Relaxed structures from a DFT study of these cases:
- the reaction Ni(CF3COO)* + Cl* + CF3COOH(g) → Ni(CF3COO)2* + HCl(g) at a top Ni atom (originally bonded to 5 Cl) on NiCl2(10-14)
- the reaction Ni(CF3COO)2* → Ni vacancy + Ni(CF3COO)2(g) at a top Ni atom (originally bonded to 5 Cl) on NiCl2(10-14)
- the reaction Ni* + 2 Cl* → Ni vacancy + NiCl2(g) at a top Ni atom (originally bonded to 5 Cl) on NiCl2(10-14)
- the reaction Ni* + 2 Cl* + 2 CF3COOH(g) → Ni vacancy + Ni(CF3COO)2(g) + 2 HCl(g) at a top Ni atom (originally bonded to 5 Cl) on NiCl2(10-14)
- the etch reaction NiCl2(s) + 2 CF3COOH(g) → Ni(CF3COO)2(g) + 2 HCl(g) of bulk NiCl2 (R-3m)
- a top Ni atom (originally bonded to 5 Cl) carrying 1 CF3COO (the surface has 1 Cl fewer) on NiCl2(10-14)
- a top Ni atom (originally bonded to 5 Cl) carrying 2 CF3COO (the surface has 2 Cl fewer) on NiCl2(10-14)

They can include metastable forms and reference structures, such as a clean host or a free molecule. Learned potentials proposed many of the starting structures, and made any amorphous part.

A slab (4 C, 46 Cl, 6 F, 24 Ni and 4 O atoms, net moment 48 μB), relaxed in r2SCAN+rVV10 with the first 18 atoms held:
84
Lattice="12.4831 0 0 -4.6805 11.5724 0 0 0 27.5" pbc="T T F"
Cl 9.55 1.821 6
Cl 6.689 3.749 6
Cl 3.828 5.678 6
Cl 0.968 7.607 6
Cl -1.893 9.536 6
Cl 7.73 11.464 6
Cl 4.924 1.132 6.312
Cl 2.064 3.06 6.312
Cl -0.797 4.989 6.312
Cl 8.825 6.918 6.312
Cl 5.965 8.847 6.312
Cl 3.104 10.775 6.312
Ni 7.295 1.563 6.384
Ni 4.435 3.492 6.384
Ni 1.574 5.42 6.384
Ni -1.287 7.349 6.384
Ni 8.336 9.278 6.384
Ni 5.475 11.207 6.384
Ni 4.86 1.047 8.718
Cl 7.22 1.47 8.698
Ni 1.987 2.959 8.74
Cl 4.348 3.382 8.705
Ni -0.857 4.881 8.735
Cl 1.496 5.297 8.706
Cl 6.424 6.434 8.746
Ni 8.774 6.832 8.712
Cl -1.353 7.231 8.701
Cl 3.568 8.368 8.727
Ni 5.915 8.773 8.706
Cl 8.27 9.18 8.698
Cl 0.703 10.296 8.738
Ni 3.052 10.701 8.707
Cl 5.412 11.115 8.699
Cl 2.503 0.638 8.778
Cl -0.357 2.548 8.808
Cl 9.278 4.497 8.766
Cl 4.832 0.987 11.104
Cl 1.934 2.882 11.148
Cl -0.893 4.816 11.133
Cl 4.032 5.966 11.138
Ni 6.381 6.395 11.125
Cl 8.727 6.793 11.09
Cl 1.174 7.889 11.137
Ni 3.521 8.307 11.103
Cl 5.87 8.718 11.09
Ni 0.68 10.233 11.125
Cl 3.019 10.639 11.082
Ni 2.474 0.566 11.171
Cl 9.694 2.119 11.244
Ni -0.418 2.464 11.228
Cl 6.88 4.043 11.214
Ni 9.239 4.463 11.156
Cl -1.661 9.811 11.155
Cl 0.102 0.123 11.312
Ni 6.798 4.109 13.531
Cl 9.184 4.51 13.545
Ni 3.951 5.891 13.454
Cl 6.309 6.392 13.544
Ni 1.141 7.787 13.46
Cl 3.48 8.238 13.494
Ni -1.654 9.684 13.47
Cl 0.676 10.155 13.538
Cl 2.514 0.497 13.575
Ni 9.572 2.137 13.594
Cl -0.539 2.302 13.645
Ni -4.464 11.565 13.667
O 9.368 0.151 13.785
Cl 4.57 3.716 13.829
Cl 1.722 5.599 13.847
Cl 8.631 9.334 13.815
Cl -1.076 7.497 13.858
O 7.425 2.257 14.106
C 5.321 11.175 14.709
O 6.559 11.064 14.832
C 7.841 2.18 15.316
O 9.043 2.124 15.598
F 3.211 10.707 15.742
C 4.534 10.567 15.903
F 4.807 9.265 16.05
F 5.719 1.52 16.156
C 6.792 2.253 16.438
F 6.409 3.55 16.533
F 4.881 11.187 17.035
F 7.286 1.876 17.606

A slab (4 C, 46 Cl, 6 F, 24 Ni and 4 O atoms, net moment 48 μB), relaxed in r2SCAN+rVV10 with the first 18 atoms held:
84
Lattice="12.4831 0 0 -4.6805 11.5724 0 0 0 27.5" pbc="T T F"
Cl 9.55 1.821 6
Cl 6.689 3.749 6
Cl 3.828 5.678 6
Cl 0.968 7.607 6
Cl -1.893 9.536 6
Cl 7.73 11.464 6
Cl 4.924 1.132 6.312
Cl 2.064 3.06 6.312
Cl -0.797 4.989 6.312
Cl 8.825 6.918 6.312
Cl 5.965 8.847 6.312
Cl 3.104 10.775 6.312
Ni 7.295 1.563 6.384
Ni 4.435 3.492 6.384
Ni 1.574 5.42 6.384
Ni -1.287 7.349 6.384
Ni 8.336 9.278 6.384
Ni 5.475 11.207 6.384
Cl 2.509 0.635 8.747
Ni 4.865 1.041 8.713
Cl 7.224 1.457 8.702
Ni 1.999 2.965 8.712
Cl 4.36 3.379 8.701
Ni -0.861 4.897 8.721
Cl 1.498 5.306 8.7
Ni 8.767 6.831 8.728
Cl -1.358 7.24 8.702
Ni 5.909 8.761 8.725
Cl 8.264 9.175 8.702
Cl 0.699 10.286 8.743
Ni 3.049 10.692 8.72
Cl 5.406 11.104 8.703
Cl -0.359 2.565 8.756
Cl 9.278 4.502 8.773
Cl 6.423 6.438 8.767
Cl 3.56 8.368 8.751
Ni 2.471 0.57 11.13
Cl 4.821 0.965 11.1
Ni -0.39 2.506 11.143
Cl 1.959 2.891 11.092
Cl -0.895 4.831 11.111
Cl 4.015 5.968 11.128
Cl 8.725 6.779 11.124
Cl 1.151 7.874 11.147
Ni 3.509 8.292 11.143
Cl 5.858 8.7 11.122
Cl -1.715 9.805 11.145
Ni 0.647 10.209 11.128
Cl 2.998 10.622 11.116
Cl 0.089 0.158 11.197
Cl 9.725 2.089 11.238
Cl 6.898 4.042 11.187
Ni 9.235 4.45 11.174
Ni 6.374 6.368 11.169
Ni 3.925 5.8 13.436
Ni 0.127 0.088 13.51
Cl 2.449 0.478 13.548
Cl -0.367 2.442 13.537
Ni 6.822 3.921 13.545
Ni 1.076 7.751 13.464
Ni -1.778 9.68 13.461
Cl 0.582 10.114 13.528
Ni 9.715 2.078 13.567
Cl 4.495 3.587 13.612
Cl 9.198 4.371 13.575
Cl 6.271 6.258 13.584
Cl 3.44 8.189 13.552
O 7.596 1.839 13.813
Cl 1.672 5.562 13.824
Cl -1.184 7.499 13.845
Cl 8.434 9.452 13.812
O 10.576 0.044 14.028
C 7.211 2.023 15.022
C 10.368 0.41 15.232
O 9.86 1.507 15.516
O 6.865 3.131 15.45
F 2.984 11.288 15.496
F 5.726 0.527 16.031
C 7.036 0.809 15.959
F 5.939 9.791 16.105
C 6.198 11.069 16.357
F 7.546 11.23 16.398
F 7.477 1.064 17.185
F 5.7 11.396 17.537

A slab (4 C, 46 Cl, 6 F, 24 Ni and 4 O atoms, net moment 48 μB), relaxed in r2SCAN+rVV10 with the first 18 atoms held:
84
Lattice="12.4831 0 0 -4.6805 11.5724 0 0 0 27.5" pbc="T T F"
Cl 9.55 1.821 6
Cl 6.689 3.749 6
Cl 3.828 5.678 6
Cl 0.968 7.607 6
Cl -1.893 9.536 6
Cl 7.73 11.464 6
Cl 4.924 1.132 6.312
Cl 2.064 3.06 6.312
Cl -0.797 4.989 6.312
Cl 8.825 6.918 6.312
Cl 5.965 8.847 6.312
Cl 3.104 10.775 6.312
Ni 7.295 1.563 6.384
Ni 4.435 3.492 6.384
Ni 1.574 5.42 6.384
Ni -1.287 7.349 6.384
Ni 8.336 9.278 6.384
Ni 5.475 11.207 6.384
Cl 2.522 0.643 8.718
Ni 4.875 1.047 8.703
Cl 7.235 1.468 8.702
Ni 1.994 2.964 8.711
Cl 4.359 3.384 8.698
Cl 1.486 5.301 8.706
Cl 6.422 6.435 8.742
Ni 8.765 6.823 8.731
Cl -1.362 7.23 8.707
Cl 3.565 8.373 8.721
Ni 5.911 8.765 8.709
Cl 8.266 9.169 8.696
Cl 0.711 10.291 8.714
Ni 3.055 10.699 8.708
Cl 5.408 11.113 8.702
Cl -0.376 2.578 8.795
Ni -0.868 4.897 8.759
Cl 9.286 4.493 8.851
Cl 0.131 0.134 11.094
Ni 2.487 0.548 11.1
Cl 4.835 0.956 11.085
Cl 1.968 2.875 11.088
Cl 3.991 5.963 11.073
Ni 6.343 6.384 11.136
Cl 8.694 6.803 11.12
Cl 1.161 7.87 11.081
Ni 3.505 8.293 11.106
Cl 5.85 8.699 11.094
Cl -1.689 9.787 11.071
Ni 0.659 10.202 11.096
Cl 3.003 10.622 11.097
Ni -0.373 2.485 11.19
Cl 6.876 4.056 11.172
Cl -0.908 4.823 11.205
Ni 9.206 4.49 11.292
Cl 9.728 2.179 11.435
O 8.773 4.769 13.385
Ni 3.859 5.774 13.377
Ni 1.081 7.715 13.39
Ni -1.75 9.623 13.383
Ni -4.566 11.477 13.398
Cl 2.474 0.376 13.505
Cl 4.442 3.555 13.547
Ni 6.722 4.004 13.481
Cl 3.407 8.159 13.513
Cl 0.6 10.077 13.508
Cl -0.218 2.228 13.573
Cl 6.156 6.291 13.553
Ni 9.916 1.816 13.729
Cl -1.167 7.432 13.652
Cl 8.49 9.312 13.74
Cl 5.647 11.168 13.731
Cl 1.627 5.516 13.776
O 7.842 1.981 13.948
C 9.38 4.525 14.472
O 9.984 3.484 14.761
C 7.446 2.272 15.122
F 8.771 6.704 15.276
O 6.83 3.316 15.386
C 9.319 5.553 15.64
F 7.275 0.076 15.974
F -1.937 5.776 16.115
C 7.784 1.28 16.249
F 9.129 1.155 16.323
F 8.587 5.034 16.636
F 7.337 1.681 17.427

A slab (4 C, 46 Cl, 6 F, 24 Ni and 4 O atoms, net moment 48 μB), relaxed in r2SCAN+rVV10 with the first 18 atoms held:
84
Lattice="12.4831 0 0 -4.6805 11.5724 0 0 0 27.5" pbc="T T F"
Cl 9.55 1.821 6
Cl 6.689 3.749 6
Cl 3.828 5.678 6
Cl 0.968 7.607 6
Cl -1.893 9.536 6
Cl 7.73 11.464 6
Cl 4.924 1.132 6.312
Cl 2.064 3.06 6.312
Cl -0.797 4.989 6.312
Cl 8.825 6.918 6.312
Cl 5.965 8.847 6.312
Cl 3.104 10.775 6.312
Ni 7.295 1.563 6.384
Ni 4.435 3.492 6.384
Ni 1.574 5.42 6.384
Ni -1.287 7.349 6.384
Ni 8.336 9.278 6.384
Ni 5.475 11.207 6.384
Ni 4.867 1.049 8.722
Cl 7.229 1.462 8.702
Ni 2.005 2.973 8.727
Cl 4.365 3.387 8.702
Ni -0.858 4.897 8.719
Cl 1.503 5.313 8.701
Cl 6.41 6.421 8.748
Ni 8.763 6.824 8.71
Cl -1.363 7.237 8.699
Cl 3.551 8.365 8.74
Ni 5.903 8.76 8.711
Cl 8.26 9.168 8.7
Cl 0.702 10.297 8.746
Ni 3.048 10.695 8.717
Cl 5.405 11.105 8.701
Cl 2.518 0.652 8.765
Cl -0.344 2.573 8.769
Cl 9.273 4.487 8.759
Cl 4.831 0.978 11.118
Cl 1.971 2.913 11.123
Ni 9.233 4.436 11.141
Cl -0.903 4.841 11.105
Cl 4.011 5.946 11.141
Ni 6.364 6.363 11.128
Cl 8.708 6.762 11.089
Cl 1.145 7.88 11.143
Ni 3.5 8.286 11.124
Cl 5.847 8.692 11.096
Cl -1.691 9.819 11.126
Ni 0.651 10.222 11.14
Cl 3.001 10.62 11.112
Cl 0.121 0.192 11.187
Ni 2.473 0.581 11.168
Cl 9.739 2.08 11.234
Ni -0.377 2.514 11.17
Cl 6.877 3.998 11.198
Ni -1.816 9.672 13.434
Ni 0.038 0.077 13.542
Ni 6.799 4.011 13.512
Cl 9.174 4.435 13.525
Ni 3.917 5.839 13.455
Cl 6.289 6.308 13.541
Ni 1.062 7.763 13.462
Cl 3.435 8.192 13.525
Cl 2.413 0.444 13.582
Ni 9.737 2.07 13.56
Cl -0.43 2.449 13.572
Cl 8.402 9.367 13.609
Cl 0.581 10.117 13.551
O 10.31 0.015 13.81
Cl 4.559 3.647 13.807
Cl 1.673 5.573 13.84
Cl -1.19 7.494 13.819
O 7.532 2.115 14.039
C 5.941 11.302 15.02
C 7.961 2.076 15.239
O 7.098 11.395 15.45
O 9.17 2.005 15.513
F 3.63 10.871 15.49
F 5.1 9.371 16.031
C 4.876 10.691 15.956
F 5.846 1.52 16.163
C 6.935 2.251 16.369
F 6.578 3.564 16.353
F 4.947 11.198 17.182
F 7.439 1.969 17.557

A molecule (4 C, 6 F, 1 Ni and 4 O atoms, net moment 2 μB), relaxed in r2SCAN+rVV10:
15
pbc="F F F"
Ni 0.185 -0.862 -0.149
O -0.456 -1.469 1.61
C -1.491 -0.774 1.406
C -2.567 -0.716 2.504
F -2.923 -1.955 2.858
F -2.072 -0.094 3.581
F -3.647 -0.062 2.091
O -1.632 -0.134 0.335
O 1.542 0.626 -0.246
C 1.583 0.374 -1.475
C 2.459 1.216 -2.418
F 1.674 2.035 -3.131
F 3.334 1.95 -1.739
F 3.123 0.425 -3.264
O 0.886 -0.56 -1.965

A molecule (4 C, 6 F, 1 Ni and 4 O atoms, net moment 2 μB), relaxed in r2SCAN+rVV10:
15
pbc="F F F"
Ni 0.025 0.011 0.015
O 0.956 -1.714 -0.428
C 1.389 -1.128 -1.454
C 2.267 -1.881 -2.466
F 2.722 -3.023 -1.96
F 3.307 -1.129 -2.833
F 1.538 -2.158 -3.556
O 1.088 0.074 -1.685
O -1.036 -0.054 1.714
C -1.337 1.148 1.487
C -2.283 1.874 2.458
F -2.248 3.191 2.276
F -3.536 1.446 2.246
F -1.952 1.605 3.721
O -0.9 1.738 0.465

A molecule (4 C, 6 F, 1 Ni and 4 O atoms), relaxed in r2SCAN+rVV10:
15
pbc="F F F"
Ni 0.014 0.004 -0.003
O -0.008 -1.627 -0.952
C 0.529 -2.137 0.071
C 0.891 -3.626 0.102
F -0.196 -4.363 -0.143
F 1.801 -3.887 -0.843
F 1.388 -3.967 1.285
O 0.757 -1.374 1.05
O 0.039 1.634 0.945
C -0.502 2.144 -0.076
C -0.901 3.624 -0.098
F -2.026 3.788 0.61
F 0.057 4.369 0.452
F -1.115 4.036 -1.343
O -0.727 1.383 -1.057
